Relaxed structures from a DFT study of H on O's site in a stack of monoclinic HfO2(010) between Mo(110) electrodes

They can include metastable forms and reference structures, such as a clean host or a free molecule. Learned potentials proposed many of the starting structures, and made any amorphous part.

A periodic cell (HHf56Mo75O111), relaxed in r2SCAN:
243
Lattice="10.59 0 0 -1.6816 10.0883 0 0.6864 0.2743 29.7696" pbc="T T T"
Mo 3.653 1.607 0.005
Mo 1.235 3.596 0.034
Mo 6.8 7.619 0.023
Mo 9.126 2.89 0.065
Mo 1.391 6.314 0.124
Mo 1.678 8.905 0.076
Mo 8.992 0.208 0.171
Mo 6.677 5.014 0.16
Mo 4.942 0.589 2.146
Mo 7.595 1.24 2.177
Mo -0.215 1.921 2.245
Mo 2.448 2.599 2.21
Mo 5.154 3.268 2.159
Mo 7.904 3.962 2.19
Mo -0.041 4.601 2.207
Mo 2.718 5.301 2.16
Mo 5.389 5.94 2.19
Mo 8.146 6.682 2.213
Mo 0.243 7.266 2.205
Mo 3.011 7.987 2.163
Mo 5.69 8.654 2.178
Mo 8.428 9.344 2.215
Mo 0.531 9.993 2.187
Mo 8.846 0.241 4.426
Mo 0.97 0.916 4.42
Mo 3.689 1.595 4.38
Mo 6.401 2.271 4.381
Mo 9.097 2.936 4.42
Mo 1.228 3.608 4.403
Mo 3.948 4.283 4.394
Mo 6.646 4.962 4.412
Mo 9.367 5.622 4.431
Mo 1.476 6.279 4.394
Mo 4.202 6.975 4.392
Mo 6.922 7.641 4.4
Mo -0.973 8.317 4.439
Mo 1.747 8.985 4.372
Mo 4.459 9.66 4.408
Mo 2.951 7.952 6.546
Mo 4.928 0.561 6.596
Mo 7.636 1.26 6.596
Mo 10.32 1.918 6.646
Mo 2.491 2.617 6.59
Mo 5.174 3.271 6.604
Mo 7.894 3.958 6.626
Mo -0.006 4.612 6.636
Mo 2.704 5.279 6.581
Mo 5.452 5.967 6.637
Mo 0.27 7.316 6.622
Mo 0.518 10.014 6.609
Mo 8.11 6.644 6.684
Mo 5.671 8.645 6.651
Mo 8.386 9.324 6.662
Mo 1.08 0.925 8.721
Mo 6.379 2.296 8.721
Mo 1.347 3.539 8.743
Mo 4.011 7.032 8.657
Mo 1.758 8.953 8.703
Mo 8.733 0.219 8.828
Mo 3.747 1.609 8.794
Mo 9.038 2.91 8.815
Mo 3.95 4.3 8.824
Mo 6.546 5.017 8.85
Mo 9.456 5.59 8.781
Mo -0.976 8.314 8.822
Mo 4.52 9.717 8.795
Mo 1.422 6.184 8.93
Mo 7.025 7.641 8.959
O 3.426 8.581 10.271
O 9.499 4.191 10.435
O 0.421 9.193 10.37
O 9.059 1.461 10.554
H 4.187 4.154 10.587
O 6.636 6.285 10.682
O 3.538 1.476 10.837
O 1.458 6.455 10.974
Hf 5.218 2.517 11.341
Hf 0.04 2.626 11.329
Hf 4.966 7.471 11.288
Hf -0.297 7.42 11.391
Hf 2.665 4.93 11.642
Hf 7.925 4.867 11.611
Hf 2.093 9.757 11.718
Hf 7.462 9.88 11.779
O 5.539 0.736 12.259
O 0.277 0.814 12.288
O 4.409 5.887 12.338
O 9.648 5.862 12.438
O 1.371 3.534 12.643
O 6.64 3.512 12.615
O 6.04 8.533 12.672
O 0.748 8.482 12.845
O 8.675 8.465 12.796
O 9.32 3.405 12.876
O 4.009 3.461 12.858
O 3.372 8.425 12.921
O 8.142 0.836 13.215
O 2.901 0.789 13.301
O 7.165 5.885 13.261
O 1.948 5.828 13.399
Hf 0.143 4.857 13.899
Hf 5.424 4.857 13.86
Hf 4.7 9.85 13.862
Hf -0.548 9.863 13.882
Hf 2.778 2.569 14.303
Hf 8.065 2.585 14.295
Hf 7.298 7.606 14.303
Hf 2.018 7.609 14.355
O 6.274 1.547 14.88
O 0.998 1.552 14.891
O 5.435 6.628 14.905
O 0.148 6.611 14.953
O 8.701 9.015 15.334
O 1.534 3.954 15.433
O 4.191 3.982 15.362
O 6.826 3.976 15.391
O 9.483 3.984 15.372
O 3.412 9.033 15.397
O 6.062 9.009 15.394
O 0.752 9.014 15.464
O 8.949 1.555 15.818
O 8.109 6.592 15.848
O 3.649 1.569 15.861
O 2.825 6.601 15.921
Hf 0.137 2.585 16.46
Hf 5.43 2.581 16.453
Hf -0.691 7.632 16.486
Hf 4.61 7.62 16.485
Hf 2.851 4.821 16.915
Hf 8.139 4.83 16.899
Hf 2.031 9.886 16.916
Hf 7.319 9.885 16.887
O 5.477 0.84 17.534
O 10.769 0.825 17.512
O 4.636 5.859 17.536
O 9.904 5.87 17.544
O 1.43 3.445 17.944
O 6.727 3.449 17.922
O 5.892 8.498 17.934
O 4.084 3.444 18.041
O 9.374 3.438 18.013
O 0.598 8.489 17.961
O 8.529 8.495 18.015
O 3.248 8.499 18.053
O 2.829 0.827 18.448
O 8.114 0.824 18.421
O 7.267 5.871 18.434
O 1.986 5.865 18.456
Hf 0.209 4.843 19.063
Hf 5.505 4.837 19.069
Hf -0.63 9.888 19.059
Hf 4.664 9.883 19.067
Hf 2.793 2.583 19.509
Hf 8.093 2.579 19.487
Hf 1.949 7.623 19.511
Hf 7.241 7.622 19.492
O 6.322 1.547 20.134
O 1.025 1.553 20.113
O 0.178 6.598 20.127
O 5.465 6.595 20.131
O 9.51 3.977 20.517
O 8.665 9.012 20.512
O 1.575 3.979 20.628
O 4.221 3.977 20.561
O 6.87 3.971 20.612
O 0.72 9.019 20.629
O 3.373 9.018 20.555
O 6.014 9.008 20.628
O 8.98 1.544 21
O 8.113 6.589 21.025
O 3.666 1.561 21.053
O 2.819 6.594 21.062
Hf 0.157 2.599 21.649
Hf 5.455 2.588 21.66
Hf -0.714 7.634 21.652
Hf 4.588 7.615 21.679
Hf 2.878 4.844 22.12
Hf 8.154 4.835 22.088
Hf 2.01 9.879 22.095
Hf 7.3 9.883 22.069
O 5.468 0.837 22.727
O 10.772 0.818 22.676
O 4.657 5.858 22.739
O 9.933 5.859 22.687
O 6.762 3.441 23.125
O 9.396 3.421 23.134
O 1.479 3.471 23.133
O 0.556 8.511 23.142
O 3.202 8.494 23.235
O 5.84 8.487 23.169
O 8.491 8.476 23.168
O 4.123 3.455 23.26
O 8.11 0.788 23.609
O 2.891 0.786 23.685
O 2.03 5.888 23.69
O 7.3 5.872 23.672
Hf 0.219 4.875 24.229
Hf -0.699 9.899 24.24
Hf 5.545 4.824 24.293
Hf 4.6 9.898 24.261
Hf 2.857 2.563 24.685
Hf 8.177 2.553 24.652
Hf 1.858 7.661 24.709
Hf 7.193 7.657 24.683
O 1.085 1.599 25.169
O 0.096 6.644 25.245
O 6.421 1.501 25.361
O 5.415 6.589 25.352
O 9.533 4.001 25.57
O 8.531 9.066 25.64
O 6.942 3.887 25.782
O 4.318 4.033 25.836
O 3.24 9.059 25.771
O 1.627 3.931 25.901
O 0.569 8.985 25.872
O 5.883 8.985 25.888
O 9.249 1.492 26.094
O 3.886 1.673 26.248
O 2.696 6.652 26.333
O 7.997 6.686 26.308
Hf 4.454 7.66 26.799
Hf 0.351 2.559 26.895
Hf 9.738 7.689 26.868
Hf 5.698 2.562 26.992
Hf 8.299 4.83 27.158
Hf 2.972 4.852 27.202
Hf 1.565 10.143 27.239
Hf 6.999 10.059 27.221
O 1.508 1.021 27.612
O 10.047 5.831 27.631
O 7.209 1.322 27.92
O 9.355 3.268 27.927
O 4.54 5.999 28.063
O 6.657 4.103 28.292
O 8.517 9.061 28.31
O 4.957 0.347 28.398
Mo 1.708 1.292 29.646
Mo 10.059 6.02 29.622
Mo 5.041 9.984 29.565
Mo 4.57 4.487 29.671
Mo 4.986 7.299 29.723
Mo -0.288 8.575 29.708
Mo 7.17 2.499 29.762

A periodic cell (HHf56Mo75O111), relaxed in r2SCAN:
243
Lattice="10.59 0 0 -1.6816 10.0883 0 0.6864 0.2743 29.7696" pbc="T T T"
Mo 3.653 1.6 0.006
Mo 1.236 3.588 0.031
Mo 6.797 7.61 0.023
Mo 9.125 2.884 0.065
Mo 1.39 6.307 0.126
Mo 1.676 8.893 0.077
Mo 8.99 0.198 0.172
Mo 6.676 5.004 0.162
Mo 4.942 0.579 2.147
Mo 7.596 1.23 2.178
Mo -0.214 1.911 2.242
Mo 2.449 2.59 2.21
Mo 5.151 3.26 2.16
Mo 7.901 3.95 2.191
Mo -0.042 4.593 2.209
Mo 2.718 5.29 2.161
Mo 5.388 5.931 2.191
Mo 8.145 6.672 2.216
Mo 0.242 7.256 2.21
Mo 3.009 7.976 2.165
Mo 5.689 8.644 2.177
Mo 8.426 9.331 2.216
Mo 0.531 9.983 2.188
Mo 8.85 0.232 4.425
Mo 0.971 0.903 4.415
Mo 3.687 1.585 4.383
Mo 6.399 2.261 4.382
Mo 9.099 2.926 4.418
Mo 1.228 3.597 4.403
Mo 3.951 4.277 4.397
Mo 6.646 4.953 4.415
Mo 9.366 5.608 4.432
Mo 1.48 6.269 4.395
Mo 4.202 6.966 4.394
Mo 6.919 7.628 4.402
Mo -0.97 8.307 4.442
Mo 1.75 8.976 4.375
Mo 4.455 9.651 4.407
Mo 2.949 7.944 6.548
Mo 4.928 0.552 6.595
Mo 7.638 1.25 6.592
Mo 10.332 1.909 6.646
Mo 2.493 2.607 6.584
Mo 5.174 3.261 6.607
Mo 7.894 3.941 6.618
Mo -0.003 4.608 6.633
Mo 2.705 5.268 6.589
Mo 5.451 5.958 6.65
Mo 0.267 7.304 6.622
Mo 0.522 10.007 6.616
Mo 8.111 6.63 6.688
Mo 5.671 8.633 6.65
Mo 8.384 9.311 6.661
Mo 1.08 0.916 8.726
Mo 6.365 2.248 8.715
Mo 4.006 6.999 8.664
Mo 1.755 8.951 8.695
Mo 8.734 0.199 8.823
Mo 3.741 1.645 8.825
Mo 9.082 2.868 8.765
Mo 1.375 3.55 8.763
Mo 3.915 4.313 8.835
Mo 9.45 5.574 8.783
Mo -0.975 8.312 8.817
Mo 4.519 9.709 8.791
Mo 6.521 5.031 8.884
Mo 1.401 6.173 8.937
Mo 7.021 7.634 8.962
H 6.749 3.499 10.154
O 3.423 8.587 10.264
O 9.434 4.154 10.42
O 0.418 9.202 10.369
O 9.066 1.451 10.537
O 6.662 6.332 10.712
O 3.535 1.446 10.85
O 1.474 6.471 10.975
Hf 5.196 2.526 11.333
Hf 0.028 2.635 11.325
Hf 4.958 7.469 11.29
Hf -0.286 7.424 11.376
Hf 2.679 4.923 11.608
Hf 7.932 4.9 11.644
Hf 2.095 9.742 11.724
Hf 7.46 9.883 11.779
O 5.526 0.744 12.269
O 0.27 0.822 12.29
O 4.418 5.877 12.33
O 9.653 5.864 12.426
O 1.371 3.535 12.631
O 6.638 3.526 12.631
O 6.037 8.537 12.674
O 3.995 3.471 12.809
O 0.747 8.481 12.846
O 8.672 8.47 12.798
O 9.32 3.418 12.881
O 3.379 8.416 12.916
O 8.138 0.845 13.211
O 2.899 0.787 13.304
O 7.176 5.891 13.29
O 1.956 5.823 13.395
Hf 0.153 4.857 13.898
Hf 5.422 4.864 13.862
Hf -0.55 9.866 13.879
Hf 4.698 9.856 13.859
Hf 2.773 2.571 14.288
Hf 8.061 2.592 14.297
Hf 7.297 7.624 14.31
Hf 2.017 7.602 14.351
O 0.997 1.559 14.887
O 6.274 1.552 14.881
O 0.146 6.611 14.948
O 5.429 6.637 14.902
O 4.186 3.98 15.34
O 8.7 9.023 15.335
O 1.532 3.957 15.429
O 6.822 3.981 15.398
O 9.482 3.989 15.373
O 3.408 9.036 15.391
O 6.058 9.018 15.398
O 0.749 9.014 15.463
O 8.949 1.559 15.817
O 3.645 1.575 15.855
O 2.821 6.604 15.923
O 8.105 6.603 15.856
Hf 0.135 2.59 16.459
Hf 5.426 2.584 16.451
Hf -0.691 7.635 16.485
Hf 4.607 7.626 16.485
Hf 2.848 4.824 16.913
Hf 8.137 4.835 16.899
Hf 2.027 9.89 16.91
Hf 7.318 9.891 16.889
O 5.475 0.843 17.531
O 10.768 0.83 17.511
O 4.636 5.859 17.529
O 9.906 5.874 17.543
O 1.428 3.448 17.941
O 6.724 3.451 17.924
O 5.89 8.501 17.934
O 4.081 3.448 18.035
O 9.372 3.442 18.014
O 0.597 8.493 17.96
O 3.245 8.503 18.05
O 8.529 8.5 18.015
O 2.828 0.83 18.445
O 8.112 0.828 18.421
O 7.267 5.874 18.437
O 1.987 5.867 18.455
Hf 0.208 4.846 19.063
Hf 5.504 4.84 19.067
Hf -0.63 9.891 19.058
Hf 4.661 9.886 19.066
Hf 2.791 2.585 19.508
Hf 8.092 2.584 19.487
Hf 1.948 7.627 19.51
Hf 7.239 7.626 19.493
O 6.32 1.55 20.133
O 1.025 1.557 20.112
O 0.177 6.601 20.126
O 5.463 6.599 20.129
O 9.509 3.98 20.517
O 8.664 9.014 20.512
O 1.574 3.981 20.627
O 4.22 3.979 20.557
O 6.868 3.975 20.612
O 0.719 9.022 20.629
O 3.371 9.021 20.553
O 6.013 9.011 20.628
O 8.979 1.547 21
O 8.112 6.592 21.026
O 3.665 1.564 21.052
O 2.818 6.596 21.061
Hf 0.156 2.601 21.65
Hf 5.454 2.591 21.66
Hf -0.715 7.637 21.653
Hf 4.587 7.617 21.679
Hf 2.877 4.846 22.119
Hf 8.154 4.838 22.089
Hf 2.009 9.881 22.095
Hf 7.299 9.885 22.069
O 5.467 0.839 22.726
O 10.771 0.82 22.676
O 4.657 5.86 22.736
O 9.933 5.861 22.688
O 6.762 3.443 23.125
O 9.396 3.424 23.134
O 1.479 3.473 23.133
O 0.555 8.513 23.142
O 3.201 8.496 23.234
O 5.839 8.489 23.169
O 8.491 8.478 23.168
O 4.123 3.457 23.259
O 8.109 0.79 23.609
O 2.891 0.788 23.685
O 2.03 5.89 23.69
O 7.299 5.874 23.671
Hf 0.219 4.876 24.23
Hf -0.7 9.901 24.241
Hf 5.545 4.826 24.293
Hf 4.599 9.899 24.262
Hf 2.858 2.565 24.685
Hf 8.177 2.555 24.653
Hf 1.858 7.662 24.71
Hf 7.193 7.658 24.685
O 1.086 1.6 25.17
O 0.097 6.644 25.247
O 6.42 1.503 25.36
O 5.414 6.59 25.352
O 9.533 4.002 25.57
O 8.531 9.067 25.641
O 6.942 3.889 25.781
O 4.317 4.032 25.835
O 3.241 9.058 25.77
O 1.627 3.932 25.9
O 0.569 8.985 25.873
O 5.882 8.986 25.889
O 9.249 1.493 26.094
O 3.886 1.672 26.249
O 2.696 6.653 26.335
O 7.997 6.686 26.307
Hf 4.455 7.659 26.802
Hf 0.353 2.56 26.896
Hf 9.738 7.689 26.87
Hf 5.7 2.564 26.991
Hf 8.301 4.83 27.159
Hf 2.972 4.852 27.202
Hf 1.563 10.145 27.24
Hf 7 10.06 27.222
O 1.503 1.017 27.613
O 10.046 5.832 27.636
O 7.204 1.315 27.918
O 9.356 3.265 27.926
O 4.545 5.992 28.059
O 6.661 4.095 28.29
O 8.516 9.052 28.31
O 4.955 0.332 28.402
Mo 1.709 1.286 29.648
Mo 10.055 6.01 29.63
Mo 5.04 9.976 29.566
Mo 4.566 4.48 29.672
Mo 4.984 7.289 29.722
Mo -0.29 8.571 29.711
Mo 7.168 2.489 29.762

A periodic cell (HHf56Mo75O111), relaxed in r2SCAN:
243
Lattice="10.59 0 0 -1.6816 10.0883 0 0.6864 0.2743 29.7696" pbc="T T T"
Mo 3.659 1.621 0.007
Mo 1.24 3.611 0.029
Mo 6.801 7.631 0.026
Mo 9.132 2.907 0.069
Mo 1.4 6.325 0.127
Mo 1.686 8.916 0.079
Mo 8.996 0.218 0.173
Mo 6.68 5.023 0.164
Mo 4.949 0.604 2.148
Mo 7.602 1.255 2.179
Mo -0.209 1.936 2.244
Mo 2.456 2.615 2.212
Mo 5.156 3.284 2.16
Mo 7.907 3.976 2.196
Mo -0.036 4.616 2.21
Mo 2.723 5.314 2.162
Mo 5.392 5.955 2.193
Mo 8.152 6.697 2.214
Mo 0.247 7.282 2.212
Mo 3.015 8.001 2.167
Mo 5.696 8.668 2.18
Mo 8.432 9.357 2.215
Mo 0.536 10.006 2.188
Mo 8.853 0.259 4.425
Mo 0.979 0.93 4.416
Mo 3.692 1.61 4.379
Mo 6.403 2.287 4.388
Mo 9.101 2.952 4.42
Mo 1.235 3.625 4.401
Mo 3.955 4.302 4.403
Mo 6.652 4.979 4.411
Mo 9.371 5.635 4.433
Mo 1.485 6.295 4.398
Mo 4.208 6.993 4.397
Mo 6.928 7.655 4.404
Mo -0.965 8.33 4.439
Mo 1.759 9.004 4.376
Mo 4.466 9.678 4.413
Mo 2.959 7.974 6.548
Mo 4.931 0.584 6.604
Mo 7.644 1.284 6.593
Mo 10.336 1.943 6.64
Mo 2.486 2.638 6.583
Mo 5.179 3.295 6.598
Mo 7.897 3.973 6.632
Mo -0.001 4.631 6.635
Mo 2.711 5.296 6.595
Mo 5.462 5.985 6.65
Mo 0.276 7.334 6.623
Mo 0.523 10.026 6.605
Mo 8.115 6.655 6.689
Mo 5.679 8.657 6.658
Mo 8.39 9.34 6.653
Mo 1.077 0.95 8.728
Mo 6.428 2.316 8.745
Mo 4.009 7.037 8.667
Mo 1.757 8.959 8.7
Mo 8.802 0.226 8.791
Mo 3.715 1.663 8.762
Mo 9.065 2.914 8.81
Mo 1.382 3.563 8.767
Mo 9.461 5.612 8.776
Mo -0.962 8.333 8.822
Mo 4.509 9.732 8.786
Mo 3.957 4.321 8.852
Mo 6.498 5.03 8.892
Mo 1.42 6.196 8.938
Mo 7.041 7.661 8.961
H 6.444 1.121 10.135
O 3.426 8.608 10.274
O 9.502 4.202 10.426
O 0.446 9.181 10.38
O 9.043 1.459 10.552
O 6.678 6.318 10.695
O 3.593 1.388 10.784
O 1.459 6.463 10.979
Hf 5.187 2.539 11.31
Hf 0.031 2.624 11.329
Hf 4.969 7.447 11.276
Hf -0.303 7.42 11.393
Hf 2.674 4.921 11.608
Hf 7.925 4.85 11.626
Hf 2.094 9.733 11.766
Hf 7.457 9.878 11.772
O 0.263 0.814 12.294
O 5.478 0.765 12.345
O 4.414 5.87 12.328
O 9.647 5.86 12.441
O 1.364 3.529 12.636
O 6.63 3.503 12.619
O 6.03 8.531 12.662
O 3.989 3.462 12.806
O 8.667 8.463 12.796
O 9.307 3.405 12.869
O 3.371 8.402 12.926
O 0.735 8.47 12.864
O 8.132 0.833 13.209
O 2.87 0.791 13.288
O 7.165 5.875 13.266
O 1.954 5.814 13.399
Hf 0.146 4.853 13.894
Hf 5.421 4.85 13.853
Hf 4.696 9.846 13.863
Hf -0.561 9.858 13.886
Hf 2.769 2.57 14.29
Hf 8.06 2.578 14.299
Hf 7.292 7.602 14.302
Hf 2.015 7.588 14.361
O 6.294 1.533 14.91
O 0.996 1.552 14.893
O 5.431 6.622 14.9
O 0.151 6.599 14.96
O 4.185 3.971 15.34
O 8.696 9.011 15.336
O 1.534 3.949 15.433
O 6.823 3.973 15.392
O 9.481 3.978 15.369
O 3.409 9.026 15.399
O 6.063 8.998 15.399
O 0.746 9.01 15.466
O 8.955 1.547 15.814
O 3.649 1.563 15.845
O 8.108 6.588 15.846
O 2.826 6.595 15.927
Hf 0.135 2.583 16.46
Hf 5.426 2.577 16.451
Hf -0.693 7.629 16.487
Hf 4.61 7.617 16.485
Hf 2.848 4.815 16.915
Hf 8.136 4.827 16.898
Hf 2.027 9.884 16.913
Hf 7.317 9.881 16.888
O 5.467 0.84 17.541
O 10.765 0.823 17.514
O 4.638 5.851 17.531
O 9.902 5.867 17.545
O 1.427 3.443 17.945
O 6.724 3.446 17.923
O 5.889 8.495 17.937
O 4.08 3.441 18.037
O 9.371 3.436 18.013
O 0.597 8.486 17.962
O 8.528 8.492 18.016
O 3.246 8.496 18.052
O 2.824 0.827 18.444
O 8.11 0.823 18.419
O 7.266 5.869 18.434
O 1.986 5.862 18.456
Hf 0.207 4.842 19.063
Hf 5.504 4.835 19.068
Hf -0.631 9.887 19.059
Hf 4.661 9.882 19.066
Hf 2.791 2.581 19.509
Hf 8.092 2.578 19.487
Hf 1.948 7.622 19.51
Hf 7.239 7.62 19.493
O 6.322 1.545 20.136
O 1.026 1.552 20.115
O 0.178 6.597 20.127
O 5.464 6.594 20.131
O 9.509 3.976 20.518
O 8.664 9.011 20.513
O 1.575 3.978 20.629
O 4.221 3.976 20.559
O 6.869 3.971 20.613
O 0.72 9.018 20.63
O 3.372 9.018 20.556
O 6.014 9.007 20.629
O 8.981 1.543 21
O 8.113 6.588 21.026
O 3.667 1.56 21.052
O 2.819 6.594 21.062
Hf 0.157 2.6 21.65
Hf 5.455 2.589 21.66
Hf -0.713 7.635 21.653
Hf 4.589 7.615 21.679
Hf 2.878 4.844 22.12
Hf 8.155 4.835 22.089
Hf 2.011 9.879 22.095
Hf 7.3 9.883 22.07
O 5.468 0.839 22.729
O 10.771 0.819 22.678
O 4.658 5.859 22.739
O 9.934 5.859 22.688
O 6.763 3.442 23.127
O 9.397 3.422 23.136
O 1.48 3.473 23.134
O 0.556 8.513 23.143
O 3.203 8.495 23.235
O 5.841 8.489 23.17
O 8.492 8.477 23.169
O 4.124 3.456 23.26
O 8.111 0.79 23.609
O 2.892 0.788 23.685
O 2.032 5.89 23.692
O 7.301 5.873 23.672
Hf 0.221 4.878 24.23
Hf -0.698 9.902 24.241
Hf 5.547 4.826 24.294
Hf 4.601 9.9 24.262
Hf 2.859 2.565 24.686
Hf 8.179 2.556 24.654
Hf 1.861 7.664 24.711
Hf 7.195 7.659 24.685
O 1.088 1.601 25.173
O 0.098 6.647 25.247
O 6.424 1.503 25.363
O 5.417 6.592 25.352
O 9.536 4.004 25.571
O 8.533 9.069 25.642
O 6.946 3.89 25.784
O 4.322 4.036 25.837
O 3.243 9.062 25.771
O 1.63 3.934 25.901
O 0.572 8.989 25.875
O 5.886 8.989 25.889
O 9.253 1.496 26.095
O 3.888 1.676 26.249
O 2.698 6.657 26.336
O 8 6.689 26.308
Hf 4.458 7.664 26.801
Hf 0.356 2.564 26.897
Hf 9.741 7.694 26.868
Hf 5.701 2.566 26.993
Hf 8.304 4.834 27.16
Hf 2.976 4.856 27.201
Hf 1.566 10.149 27.242
Hf 7.001 10.064 27.222
O 1.511 1.028 27.617
O 10.049 5.838 27.636
O 7.215 1.329 27.922
O 9.36 3.271 27.929
O 4.545 6.004 28.063
O 6.661 4.111 28.293
O 8.521 9.071 28.312
O 4.959 0.359 28.399
Mo 10.062 6.032 29.626
Mo 5.044 9.996 29.568
Mo 1.715 1.306 29.654
Mo 4.572 4.498 29.671
Mo 4.989 7.312 29.721
Mo -0.282 8.587 29.707
Mo 7.177 2.509 29.764
